Relaxed structures from a DFT study of a Si dangling bond (backed by two Si and one O) near the interface of HfO2/SiO2 on Si(001)

They can include metastable forms and reference structures, such as a clean host or a free molecule. Learned potentials proposed many of the starting structures, and made any amorphous part.

A reaction's end (H4Hf33O130Si122), relaxed in r2SCAN:
289
Lattice="10.8885 0 0 0 10.8885 0 1.0762 -0.3654 37.9438" pbc="T T T"
O 2.858 2.739 0.126
O 8.322 8.121 0.178
Si 9.467 9.276 0.244
Si 4.039 3.863 0.27
Si 1.596 1.742 0.403
Si 2.01 7.056 0.359
Si 4.108 9.396 0.399
Si 7.205 6.979 0.479
Si 7.517 1.806 0.551
Si 9.188 3.588 0.586
Si 0.248 8.157 1.524
Si 2.832 0.06 1.596
Si 5.681 2.789 1.635
Si 8.491 0.028 1.697
Si 3.036 5.472 1.704
Si 5.638 8.205 1.726
Si 0.106 2.774 1.839
Si 8.314 5.393 1.78
Si 4.277 1.387 2.959
Si 9.79 6.805 2.979
Si 1.535 9.54 2.982
Si 7.039 9.583 3.03
Si 6.932 4.112 3.143
Si 1.567 4.168 3.054
Si 4.348 6.814 3.113
Si 9.788 1.304 3.179
Si 5.634 0.037 4.368
Si 2.934 2.748 4.36
Si 8.354 2.715 4.427
Si 0.22 5.502 4.422
Si 2.918 8.199 4.371
Si 8.409 8.176 4.353
Si 0.262 -0.042 4.478
Si 5.651 5.476 4.519
Si 4.29 9.553 5.749
Si 1.612 1.383 5.774
Si 6.985 1.372 5.77
Si 4.256 4.09 5.788
Si 9.738 4.106 5.758
Si 7.063 6.847 5.791
Si 1.574 6.854 5.769
Si 9.74 9.507 5.781
Si 2.956 0.029 7.147
Si 8.366 0.004 7.101
Si 0.22 2.745 7.115
Si 5.64 2.74 7.128
Si 2.917 5.482 7.124
Si 0.21 8.166 7.15
Si 5.667 8.201 7.125
Si 8.396 5.46 7.152
Si 4.317 1.39 8.516
Si 9.719 1.379 8.455
Si 1.568 4.126 8.483
Si 7 4.095 8.489
Si 4.303 6.82 8.484
Si 9.748 6.817 8.528
Si 1.574 9.537 8.484
Si 7.031 9.554 8.496
Si 11.062 0.001 9.803
Si 8.348 2.716 9.839
Si 2.961 2.797 9.833
Si 2.954 8.189 9.846
Si 5.696 0.033 9.861
Si 5.655 5.458 9.863
Si 11.102 5.452 9.878
Si 8.372 8.184 9.873
Si 1.566 1.387 11.063
Si 9.696 4.078 11.184
Si 1.59 6.831 11.211
Si 7.01 6.817 11.236
Si 4.36 9.539 11.191
Si 9.705 9.57 11.24
Si 7.026 1.372 11.28
Si 4.314 4.123 11.277
Si 2.973 0.093 12.394
Si 11.064 2.652 12.428
Si 11.119 8.22 12.541
Si 8.36 5.435 12.586
Si 2.953 5.523 12.616
Si 5.683 8.184 12.633
Si 8.326 -0.026 12.691
Si 5.68 2.743 12.658
Si 1.492 4.063 13.707
Si 1.674 9.622 13.747
Si 4.273 1.328 13.926
Si 9.785 1.328 13.926
Si 9.685 6.918 13.855
Si 7.019 4.119 14.049
Si 4.249 6.926 14.051
Si 6.983 9.509 14.155
Si 2.61 2.534 15.046
H 10.667 6.469 15.122
Si 0.555 0.19 15.167
Si 8.744 2.971 15.2
Si 3.278 8.781 15.226
Si 5.079 10.423 15.243
Si 5.846 5.772 15.314
Si 11.231 5.025 15.519
Si 8.217 7.877 15.451
O 1.556 1.407 15.605
O 9.846 4.099 15.682
O 7.053 6.778 15.76
O 3.039 3.332 16.403
O 8.204 2.184 16.531
H 5.362 -0.034 16.643
O 11.202 10.253 16.57
O 5.11 5.414 16.724
O 2.49 8.657 16.692
O 8.927 8.078 16.93
Si 1.282 9.36 17.541
O 6.49 3.563 17.881
Si 7.866 2.719 18.021
Si 2.599 3.365 17.96
O 10.032 5.9 18.016
O 1.065 3.94 18.125
Si 5.318 4.649 18.123
Si 9.788 7.497 18.191
O 11.222 8.241 18.226
O 9.229 3.464 18.538
O 2.697 1.876 18.559
O 3.836 4.194 18.636
Si 10.503 4.489 18.689
O 1.957 10.251 18.711
O 7.431 1.511 18.979
O 5.942 5.573 19.298
Si 2.074 0.757 19.53
O 8.998 7.746 19.619
O 0.578 1.292 19.896
O 6.667 10.075 19.984
Si 7.535 0.549 20.258
O 10.734 4.758 20.252
O 9.135 0.268 20.425
Si 6.381 5.192 20.812
O 2.939 0.585 20.879
Si 10.393 1.041 21.053
O 7.825 4.533 21.086
Si 9.193 7.995 21.216
Hf 5.994 8.808 21.315
O 5.28 4.158 21.443
O 6.377 6.667 21.511
O 10.364 8.956 21.579
O 7.088 1.207 21.656
O 3.25 5.762 21.666
Hf 9.706 4.467 21.847
O 10.028 2.422 21.901
O 4.142 8.238 21.882
O 7.855 8.577 22.049
O 9.314 6.586 22.074
O 2.846 3.147 22.173
Si 3.884 4.37 22.197
O 1.545 7.699 22.152
O 11.039 0.284 22.336
Si 3.01 7.19 22.371
O 5.387 10.285 22.578
Hf 3.146 1.039 22.792
Hf 0.687 9.237 23.122
O 11.287 4.821 23.154
Hf 7.579 6.648 23.333
O 2.578 9.96 23.289
Hf 6.576 0.855 23.541
O 4.902 1.965 23.584
O 1.585 1.817 23.736
O 6.467 5.018 23.819
O 3.835 4.606 23.854
Hf 10.431 1.542 23.958
O 8.405 1.993 24.009
O 8.856 4.874 23.952
O 3.343 7.213 24.046
O 5.876 7.625 24.038
Hf 4.432 9.2 24.126
Hf 1.84 3.832 24.177
Hf 10.427 6.039 24.738
O 11.459 7.833 24.66
O 10.627 10.604 24.733
O 8.727 7.46 24.789
O 6.216 10.153 24.894
Hf 7.498 3.614 25.014
Hf 5.036 5.931 24.984
O 3.712 0.343 25.054
O 10.994 3.076 25.26
O 6.578 1.677 25.549
O 1.376 5.485 25.472
Hf 4.538 2.205 25.721
O 2.712 3.014 25.901
O 5.583 4.018 25.929
Hf 2.153 7.322 26.01
O 3.712 8.778 26.029
O 6.695 6.278 26.323
O 3.757 6.029 26.508
O 8.596 9.775 26.523
O 9.783 5.999 26.61
Hf 6.812 -0.24 26.759
O 1.449 0.779 26.846
Hf 8.292 7.593 26.785
Hf 10.516 10.424 26.789
O 7.991 3.763 26.906
O 1.276 9.124 26.866
Hf 3.014 10.479 26.902
O 9.918 1.456 27.034
Hf 0.933 2.718 27.159
O 4.686 0.894 27.35
O 6.488 8.82 27.556
Hf 6.504 4.921 27.892
O 9.968 7.95 28.018
O 1.941 6.909 28.069
O 7.26 1.137 28.192
O 10.384 3.918 28.202
O 2.235 3.795 28.319
Hf 8.87 2.5 28.377
O 4.899 3.672 28.451
Hf 3.374 5.475 28.492
O 8.017 6.178 28.549
Hf 9.949 5.859 28.751
O 5.218 6.393 28.847
O 2.766 9.726 28.863
O 10.614 10.338 28.872
Hf 0.829 8.517 28.974
Hf 5.591 1.884 29.203
O 0.919 1.871 29.344
O 7.293 3.475 29.402
Hf 5.758 8.333 29.387
O 5.402 10.491 29.658
O 3.721 1.512 29.894
O 11.064 6.941 30.11
Hf 2.349 2.975 30.2
O 9.273 1.886 30.271
O 2.899 5.117 30.378
O 7.374 8.21 30.365
Hf 3.598 10.368 30.518
Hf 10.893 0.494 30.582
O 9.531 4.671 30.737
O 4.396 8.476 30.886
O 0.918 9.367 30.882
O 5.844 2.506 31.235
Hf 7.922 3.25 31.392
O 1.936 0.864 31.602
O 1.048 3.693 31.651
Si 7.704 8.409 31.934
Si 10.57 4.51 31.955
O 3.495 3.385 32.068
O 7.065 4.933 32.071
Hf 11.158 7.873 32.135
O 9.166 7.847 32.195
O 9.874 0.096 32.272
O 2.388 7.216 32.254
O 7.454 9.956 32.308
Si 4.824 2.602 32.509
Hf 2.508 5.189 32.458
O 7.801 1.711 32.624
O 11.228 5.82 32.619
O 3.2 9.841 32.695
O 6.494 7.594 32.752
Si 8.401 0.25 32.917
O 4.251 1.119 32.879
O 4.716 5.948 32.94
Si 2.737 0.479 32.99
Hf 4.048 7.957 32.954
O 9.75 3.598 33.059
Si 6.367 5.942 33.088
O 5.435 3.317 33.841
O 11.189 8.725 33.923
O 1.915 0.782 34.31
O 2.429 5.204 34.419
O 8.254 0.07 34.541
O 7.177 5.839 34.501
Si 9.972 3.444 34.72
O 3.406 7.624 34.811
O 11.498 2.888 35.059
O 8.776 2.517 35.248
O 9.248 7.472 35.232
O 3.478 2.544 35.32
O 9.63 4.919 35.273
Si 1.946 1.962 35.435
Si 5.105 2.801 35.369
Si 2.432 6.46 35.436
Si 10.746 8.144 35.353
O 6.189 1.572 35.517
Si 8.476 6.065 35.465
Si 7.802 1.246 35.552
O 11.813 6.987 35.724
O 5.434 3.812 36.608
O 10.799 9.232 36.591
O 1.855 1.276 36.901
O 2.863 5.894 36.9
O 7.857 6 36.965
O 8.153 0.787 37.051
H 5.833 9.603 37.132
H 10.754 3.646 37.203
O 4.103 7.894 37.865

A reaction's end (H4Hf33O130Si122), relaxed in HSE06:
289
Lattice="10.8885 0 0 0 10.8885 0 1.0762 -0.3654 37.9438" pbc="T T T"
O 2.862 2.722 0.158
O 8.326 8.112 0.213
Si 4.038 3.846 0.289
Si 9.469 9.264 0.263
Si 1.602 1.725 0.423
Si 2.012 7.053 0.371
Si 4.11 9.39 0.424
Si 7.207 6.973 0.498
Si 7.514 1.797 0.576
Si 9.181 3.572 0.619
Si 0.25 8.148 1.54
Si 2.834 0.051 1.62
Si 8.49 0.015 1.711
Si 5.678 2.78 1.658
Si 3.033 5.462 1.712
Si 5.639 8.195 1.743
Si 8.312 5.385 1.799
Si 0.108 2.76 1.853
Si 4.277 1.378 2.977
Si 9.792 6.796 2.991
Si 1.534 9.53 2.997
Si 7.04 9.573 3.043
Si 1.567 4.158 3.062
Si 4.347 6.8 3.123
Si 9.789 1.291 3.189
Si 6.93 4.104 3.158
Si 5.636 0.027 4.377
Si 2.933 2.741 4.369
Si 8.355 2.705 4.431
Si 0.221 5.491 4.429
Si 2.918 8.188 4.378
Si 8.41 8.166 4.36
Si 5.649 5.467 4.53
Si 0.262 10.835 4.488
Si 1.611 1.375 5.778
Si 6.986 1.363 5.773
Si 4.255 4.081 5.795
Si 9.738 4.096 5.76
Si 1.576 6.844 5.772
Si 7.064 6.838 5.795
Si 4.29 9.544 5.752
Si 9.74 9.496 5.786
Si 2.957 0.02 7.145
Si 8.367 -0.004 7.1
Si 0.22 2.737 7.114
Si 5.641 2.73 7.127
Si 2.918 5.474 7.126
Si 0.211 8.156 7.149
Si 5.667 8.193 7.124
Si 8.397 5.45 7.15
Si 9.719 1.372 8.45
Si 4.317 1.382 8.512
Si 1.568 4.118 8.478
Si 7.001 4.086 8.484
Si 4.305 6.812 8.482
Si 9.749 6.807 8.523
Si 1.576 9.528 8.479
Si 7.031 9.547 8.491
Si 11.063 -0.007 9.791
Si 8.348 2.708 9.831
Si 2.961 2.79 9.824
Si 2.956 8.182 9.838
Si 5.697 0.026 9.853
Si 5.658 5.45 9.855
Si 11.104 5.444 9.87
Si 8.372 8.176 9.862
Si 1.567 1.378 11.048
Si 9.699 4.069 11.171
Si 1.591 6.824 11.199
Si 7.011 6.81 11.224
Si 4.362 9.531 11.181
Si 9.704 9.566 11.223
Si 7.026 1.366 11.268
Si 4.314 4.117 11.264
Si 2.976 0.09 12.375
Si 11.064 2.641 12.409
Si 11.121 8.219 12.518
Si 5.679 2.737 12.64
Si 8.362 5.426 12.569
Si 2.955 5.517 12.6
Si 5.684 8.176 12.619
Si 8.325 -0.034 12.672
Si 1.487 4.06 13.681
Si 1.676 9.618 13.723
Si 9.679 6.924 13.831
Si 4.271 1.325 13.906
Si 9.782 1.321 13.904
Si 7.016 4.116 14.025
Si 4.25 6.92 14.034
Si 6.982 9.502 14.132
Si 2.606 2.535 15.019
H 10.652 6.456 15.044
Si 0.557 0.189 15.137
Si 8.738 2.965 15.174
Si 3.28 8.78 15.198
Si 5.079 10.418 15.211
Si 5.851 5.769 15.295
Si 8.214 7.879 15.434
Si 11.231 5.011 15.509
O 1.552 1.408 15.563
O 9.838 4.094 15.633
O 7.055 6.778 15.73
O 3.017 3.331 16.381
O 8.197 2.189 16.509
O 11.213 10.259 16.543
H 5.365 -0.048 16.612
O 5.128 5.405 16.708
O 2.5 8.669 16.667
O 8.925 8.075 16.913
Si 1.291 9.369 17.514
Si 2.589 3.37 17.938
O 6.488 3.551 17.874
Si 7.87 2.72 17.999
O 10.041 5.915 18.011
O 1.064 3.955 18.115
Si 5.32 4.64 18.107
Si 9.795 7.509 18.173
O 11.227 8.254 18.193
O 2.675 1.885 18.543
O 9.226 3.482 18.501
O 3.835 4.189 18.604
Si 10.501 4.498 18.674
O 1.961 10.258 18.688
O 7.456 1.512 18.964
O 5.938 5.559 19.289
Si 2.065 0.761 19.511
O 9.02 7.767 19.606
O 0.566 1.276 19.887
O 6.661 10.086 19.97
Si 7.531 0.554 20.247
O 10.714 4.745 20.239
O 9.125 0.267 20.435
Si 6.368 5.192 20.807
O 2.93 0.602 20.859
Si 10.388 1.039 21.05
O 7.807 4.538 21.095
Si 9.191 7.994 21.207
Hf 5.987 8.809 21.293
O 5.263 4.171 21.442
O 6.36 6.668 21.498
O 7.073 1.213 21.639
O 10.349 8.951 21.61
O 3.239 5.776 21.673
Hf 9.695 4.469 21.84
O 10.027 2.42 21.894
O 4.144 8.245 21.882
O 7.843 8.565 22.024
O 9.301 6.582 22.055
O 2.838 3.166 22.177
Si 3.873 4.386 22.201
O 1.55 7.72 22.153
O 11.037 0.287 22.332
Si 3.009 7.206 22.374
O 5.409 10.271 22.576
Hf 3.127 1.052 22.773
Hf 0.69 9.248 23.127
O 11.265 4.818 23.157
Hf 7.568 6.65 23.32
O 2.586 9.976 23.281
Hf 6.571 0.861 23.526
O 4.882 1.949 23.572
O 1.575 1.833 23.722
O 6.462 5.026 23.828
Hf 10.429 1.556 23.949
O 3.829 4.618 23.854
O 8.844 4.882 23.945
O 8.398 2.003 24.003
O 3.341 7.228 24.046
O 5.872 7.623 24.044
Hf 4.435 9.21 24.126
Hf 1.832 3.843 24.181
Hf 10.416 6.048 24.732
O 11.453 7.843 24.661
O 10.63 10.626 24.734
O 8.717 7.453 24.781
O 6.212 10.169 24.894
Hf 7.489 3.623 25.018
Hf 5.034 5.934 24.993
O 3.704 0.345 25.068
O 10.995 3.074 25.262
O 6.566 1.692 25.527
O 1.366 5.498 25.46
Hf 4.528 2.202 25.707
O 2.704 3.019 25.895
O 5.575 4.022 25.933
Hf 2.148 7.33 26.012
O 3.701 8.788 26.026
O 6.688 6.283 26.333
O 3.746 6.04 26.51
O 8.602 9.779 26.521
O 9.776 6.009 26.607
Hf 6.819 -0.232 26.755
Hf 8.293 7.593 26.782
Hf 10.521 10.441 26.79
O 1.45 0.785 26.859
O 7.976 3.767 26.913
O 1.274 9.133 26.873
Hf 3.013 10.483 26.912
O 9.923 1.468 27.048
Hf 0.929 2.722 27.164
O 4.684 0.912 27.348
O 6.498 8.838 27.564
Hf 6.503 4.932 27.901
O 9.968 7.945 28.02
O 1.935 6.913 28.068
O 7.252 1.152 28.183
O 10.378 3.926 28.204
O 2.234 3.797 28.322
Hf 8.865 2.51 28.383
O 4.902 3.694 28.473
Hf 3.371 5.481 28.495
O 8.018 6.186 28.549
Hf 9.949 5.87 28.748
O 5.21 6.411 28.849
O 2.767 9.728 28.874
O 10.616 10.338 28.87
Hf 0.826 8.522 28.976
Hf 5.588 1.892 29.205
O 0.916 1.879 29.362
O 7.291 3.478 29.413
Hf 5.763 8.349 29.394
O 5.396 10.499 29.652
O 3.722 1.52 29.901
O 11.059 6.947 30.111
Hf 2.35 2.984 30.206
O 9.261 1.879 30.269
O 2.889 5.117 30.378
O 7.372 8.23 30.38
Hf 3.6 10.379 30.526
Hf 10.887 0.495 30.584
O 9.539 4.653 30.765
O 4.411 8.498 30.9
O 0.902 9.368 30.883
O 5.851 2.499 31.248
Hf 7.923 3.25 31.402
O 1.937 0.856 31.608
O 1.063 3.696 31.669
Si 7.713 8.418 31.945
Si 10.583 4.503 31.978
O 3.511 3.399 32.063
O 7.071 4.929 32.096
Hf 11.161 7.872 32.141
O 9.172 7.856 32.195
O 9.878 0.105 32.278
O 2.401 7.222 32.26
O 7.466 9.961 32.331
Si 4.825 2.603 32.516
Hf 2.518 5.197 32.462
O 7.818 1.717 32.637
O 11.244 5.822 32.616
O 3.206 9.849 32.701
O 6.511 7.598 32.763
Si 8.413 0.257 32.932
O 4.242 1.126 32.88
Si 2.735 0.481 32.997
O 4.735 5.964 32.954
Hf 4.058 7.964 32.963
O 9.782 3.599 33.094
Si 6.382 5.949 33.104
O 5.426 3.307 33.856
O 11.183 8.715 33.935
O 1.917 0.786 34.318
O 2.442 5.222 34.422
O 7.19 5.849 34.517
O 8.268 0.076 34.554
Si 9.991 3.441 34.752
O 3.42 7.635 34.819
O 11.513 2.885 35.101
O 3.487 2.525 35.343
O 8.799 2.508 35.27
O 9.63 4.91 35.306
O 9.263 7.461 35.255
Si 5.111 2.787 35.383
Si 2.449 6.471 35.442
Si 10.755 8.139 35.369
O 6.205 1.57 35.522
Si 1.956 1.949 35.458
Si 8.484 6.062 35.487
Si 7.817 1.247 35.569
O 11.832 6.995 35.735
O 5.435 3.788 36.629
O 10.801 9.218 36.612
O 1.872 1.252 36.917
O 2.875 5.907 36.906
O 7.86 6.003 36.983
O 8.152 0.794 37.071
H 10.733 3.626 37.23
H 5.833 9.597 37.158
O 4.101 7.896 37.897
